Relaxed crystal structures

InGa3O6 (R3m), relaxed in HSE06+D3:
{"group": "R3m", "cell": {"a": 3.201, "c": 35.959}, "sites": [["In", "3a", 0, 0, 0], ["Ga", "3a", 0, 0, 0.7521], ["Ga", "3a", 0, 0, 0.5002], ["Ga", "3a", 0, 0, 0.2474], ["O", "3a", 0, 0, 0.6967], ["O", "3a", 0, 0, 0.0846], ["O", "3a", 0, 0, 0.807], ["O", "3a", 0, 0, 0.192], ["O", "3a", 0, 0, 0.5799], ["O", "3a", 0, 0, 0.3022]]}

BeO (R3m), relaxed in HSE06+D3:
{"group": "R3m", "cell": {"a": 2.662, "c": 32.525}, "sites": [["Be", "3a", 0, 0, 0], ["Be", "3a", 0, 0, 0.1333], ["Be", "3a", 0, 0, 0.4001], ["Be", "3a", 0, 0, 0.6002], ["Be", "3a", 0, 0, 0.8667], ["O", "3a", 0, 0, 0.0502], ["O", "3a", 0, 0, 0.1835], ["O", "3a", 0, 0, 0.4502], ["O", "3a", 0, 0, 0.6502], ["O", "3a", 0, 0, 0.9169]]}

Sc2GaAlO6 (R3m), relaxed in HSE06+D3:
{"group": "R3m", "cell": {"a": 3.216, "c": 35.021}, "sites": [["Sc", "3a", 0, 0, 0], ["Sc", "3a", 0, 0, 0.5034], ["Ga", "3a", 0, 0, 0.7506], ["Al", "3a", 0, 0, 0.2498], ["O", "3a", 0, 0, 0.6934], ["O", "3a", 0, 0, 0.0806], ["O", "3a", 0, 0, 0.8057], ["O", "3a", 0, 0, 0.1964], ["O", "3a", 0, 0, 0.5806], ["O", "3a", 0, 0, 0.3023]]}

Be4BO4N (R3m), relaxed in HSE06+D3:
{"group": "R3m", "cell": {"a": 2.62, "c": 32.501}, "sites": [["B", "3a", 0, 0, 0], ["Be", "3a", 0, 0, 0.3996], ["Be", "3a", 0, 0, 0.8], ["Be", "3a", 0, 0, 0.2005], ["Be", "3a", 0, 0, 0.601], ["O", "3a", 0, 0, 0.049], ["O", "3a", 0, 0, 0.449], ["O", "3a", 0, 0, 0.8495], ["O", "3a", 0, 0, 0.25], ["N", "3a", 0, 0, 0.6538]]}

MgSc2AlO5F (R3m), relaxed in HSE06+D3:
{"group": "R3m", "cell": {"a": 3.227, "c": 35.19}, "sites": [["Sc", "3a", 0, 0, 0], ["Sc", "3a", 0, 0, 0.5044], ["Mg", "3a", 0, 0, 0.7518], ["Al", "3a", 0, 0, 0.2505], ["O", "3a", 0, 0, 0.6949], ["F", "3a", 0, 0, 0.0828], ["O", "3a", 0, 0, 0.8072], ["O", "3a", 0, 0, 0.1978], ["O", "3a", 0, 0, 0.5823], ["O", "3a", 0, 0, 0.3034]]}

LuYMg2O4F2 (R3m), relaxed in HSE06+D3:
{"group": "R3m", "cell": {"a": 3.446, "c": 36.229}, "sites": [["Y", "3a", 0, 0, 0], ["Lu", "3a", 0, 0, 0.5], ["Mg", "3a", 0, 0, 0.7494], ["Mg", "3a", 0, 0, 0.2486], ["O", "3a", 0, 0, 0.6955], ["F", "3a", 0, 0, 0.081], ["O", "3a", 0, 0, 0.8031], ["O", "3a", 0, 0, 0.1947], ["F", "3a", 0, 0, 0.5802], ["O", "3a", 0, 0, 0.3023]]}

Mg3Al2O3N2 (R3m), relaxed in HSE06+D3:
{"group": "R3m", "cell": {"a": 3.002, "c": 36.813}, "sites": [["Mg", "3a", 0, 0, 0.3618], ["Mg", "3a", 0, 0, 0.0934], ["Mg", "3a", 0, 0, 0.8248], ["Al", "3a", 0, 0, 0.5528], ["Al", "3a", 0, 0, 0.9546], ["O", "3a", 0, 0, 0.0014], ["O", "3a", 0, 0, 0.7309], ["O", "3a", 0, 0, 0.4623], ["N", "3a", 0, 0, 0.1987], ["N", "3a", 0, 0, 0.6025]]}

MgAl4ON4 (R3m), relaxed in HSE06+D3:
{"group": "R3m", "cell": {"a": 3.066, "c": 37.034}, "sites": [["Mg", "3a", 0, 0, 0.361], ["Al", "3a", 0, 0, 0.0896], ["Al", "3a", 0, 0, 0.8229], ["Al", "3a", 0, 0, 0.2231], ["Al", "3a", 0, 0, 0.9564], ["O", "3a", 0, 0, 0.004], ["N", "3a", 0, 0, 0.738], ["N", "3a", 0, 0, 0.14], ["N", "3a", 0, 0, 0.8735], ["N", "3a", 0, 0, 0.2737]]}

CaMg3ZnO5 (R3m), relaxed in r2SCAN+rVV10:
{"group": "R3m", "cell": {"a": 3.063, "c": 37.435}, "sites": [["Ca", "3a", 0, 0, 0], ["Zn", "3a", 0, 0, 0.4038], ["Mg", "3a", 0, 0, 0.8012], ["Mg", "3a", 0, 0, 0.1985], ["Mg", "3a", 0, 0, 0.5959], ["O", "3a", 0, 0, 0.7051], ["O", "3a", 0, 0, 0.1034], ["O", "3a", 0, 0, 0.5], ["O", "3a", 0, 0, 0.8973], ["O", "3a", 0, 0, 0.2943]]}

Sc2GaAlO6 (P31m), relaxed in HSE06+D3:
{"group": "P31m", "cell": {"a": 5.614, "c": 11.334}, "sites": [["Sc", "1a", 0, 0, 0.268], ["Sc", "2b", "1/3", "2/3", 0.2297], ["Sc", "1a", 0, 0, 0.7598], ["Sc", "2b", "1/3", "2/3", 0.7202], ["Ga", "3c", 0.334, 0, -0.0101], ["Al", "3c", 0.666, 0, 0.4905], ["O", "3c", 0.307, 0, 0.1596], ["O", "3c", 0.3604, 0, 0.8221], ["O", "1a", 0, 0, 0.9642], ["O", "2b", "1/3", "2/3", 0.0097], ["O", "3c", 0.6404, 0, 0.3313], ["O", "3c", 0.6936, 0, 0.6507], ["O", "1a", 0, 0, 0.4694], ["O", "2b", "1/3", "2/3", 0.5062]]}

Sc2GaAlO6 (P21/c), relaxed in HSE06+D3:
{"group": "P2_1/n", "cell": {"a": 4.93, "b": 5.244, "c": 7.261, "beta": 89.91}, "sites": [["Sc", "4e", 0.9762, 0.0715, 0.2489], ["Ga", "2c", 0, 0.5, 0], ["Al", "2b", 0.5, 0, 0], ["O", "4e", 0.1305, 0.4479, 0.2556], ["O", "4e", 0.6824, 0.3028, 0.0682], ["O", "4e", 0.8064, 0.8127, 0.0644]]}
